Relaxed point defects in YZr5N4 (C2/m)

Each is one defect in a periodic cell, named by the atoms that it adds and removes. Nearby atoms may have rearranged, and its site needn't be the most stable one. Unless it was free, the lattice is the bulk crystal's, which may come from another functional.

One interstitial Ga atom (GaN32Y8Zr40), relaxed in r2SCAN with the lattice free:
81
Lattice="1.6536 -6.6434 -6.5171 -1.6536 -6.6434 6.5171 -14.1777 0 -0.0483" pbc="T T T"
N -10.259 -6.663 -6.065
Zr -7.993 -6.668 -5.649
N -12.896 -8.317 -4.878
N 1.166 -4.992 -4.866
N -5.708 -6.65 -4.803
Zr -10.86 -4.992 -4.608
Zr -10.653 -8.303 -4.518
Zr -3.474 -6.662 -4.491
Ga -8.521 -4.992 -3.808
Zr -6.218 -8.319 -3.289
Zr 0.794 -6.653 -3.294
Zr -6.077 -4.992 -3.258
Zr -8.926 -9.971 -2.14
Zr -1.876 -8.302 -2.111
Zr -1.874 -4.992 -2.094
Zr -8.883 -6.704 -2.019
Zr -8.883 -3.28 -2.019
N -6.672 -9.97 -1.766
N 0.399 -8.309 -1.769
N 0.377 -4.992 -1.756
N -6.609 -6.665 -1.709
N -6.609 -3.32 -1.709
Zr -11.592 -11.636 -1.081
Zr -11.576 -8.31 -1.051
Zr -11.579 -4.992 -1.055
Zr -11.576 -1.674 -1.051
Zr -4.479 -9.974 -1.025
Zr -4.462 -6.662 -0.979
Zr -4.462 -3.322 -0.979
N -9.353 -11.636 -0.642
N -2.275 -9.974 -0.618
N -9.355 -8.32 -0.605
N -2.251 -6.651 -0.593
N -9.338 -4.992 -0.569
N -2.251 -3.333 -0.593
N -9.355 -1.664 -0.605
Y -0.013 -9.955 -0.074
Y -14.154 -6.648 -0.082
Y -14.154 -3.336 -0.082
Y -7.054 -11.636 -0.048
Y -7.047 -8.327 -0.01
Y -7.045 -4.992 0.009
Y -7.047 -1.657 -0.01
N -4.787 -11.636 0.525
N -11.913 -9.964 0.452
N -4.768 -8.314 0.538
N -11.873 -6.653 0.502
N -4.763 -4.992 0.545
N -11.873 -3.331 0.502
N -4.768 -1.671 0.538
Zr -2.577 -11.636 0.917
Zr -9.647 -9.96 0.868
Zr -2.551 -8.309 0.945
Zr -2.551 -1.675 0.945
Zr -9.652 -6.66 0.967
Zr -2.546 -4.992 0.962
Zr -9.652 -3.324 0.967
N -14.549 -8.311 1.639
N -7.361 -9.978 1.714
N -7.428 -6.664 1.712
N -14.533 -4.992 1.652
N -7.428 -3.32 1.712
Zr -5.128 -9.965 2.026
Zr -12.306 -8.325 1.999
Zr -12.281 -4.992 1.994
Zr -5.156 -6.651 2.051
Zr -5.156 -3.333 2.051
Zr -0.859 -9.975 3.223
Zr -7.871 -8.308 3.228
Zr -14.983 -6.659 3.176
Zr -7.875 -4.992 3.226
Zr -14.983 -3.325 3.176
Zr -3.529 -8.325 4.406
Zr -10.579 -6.657 4.377
Zr -3.531 -4.992 4.395
N -1.255 -8.319 4.748
N -1.273 -4.992 4.74
N -8.326 -6.658 4.751
Zr -6.132 -6.654 5.492
N -3.929 -6.654 5.899
Y -1.666 -6.673 6.443
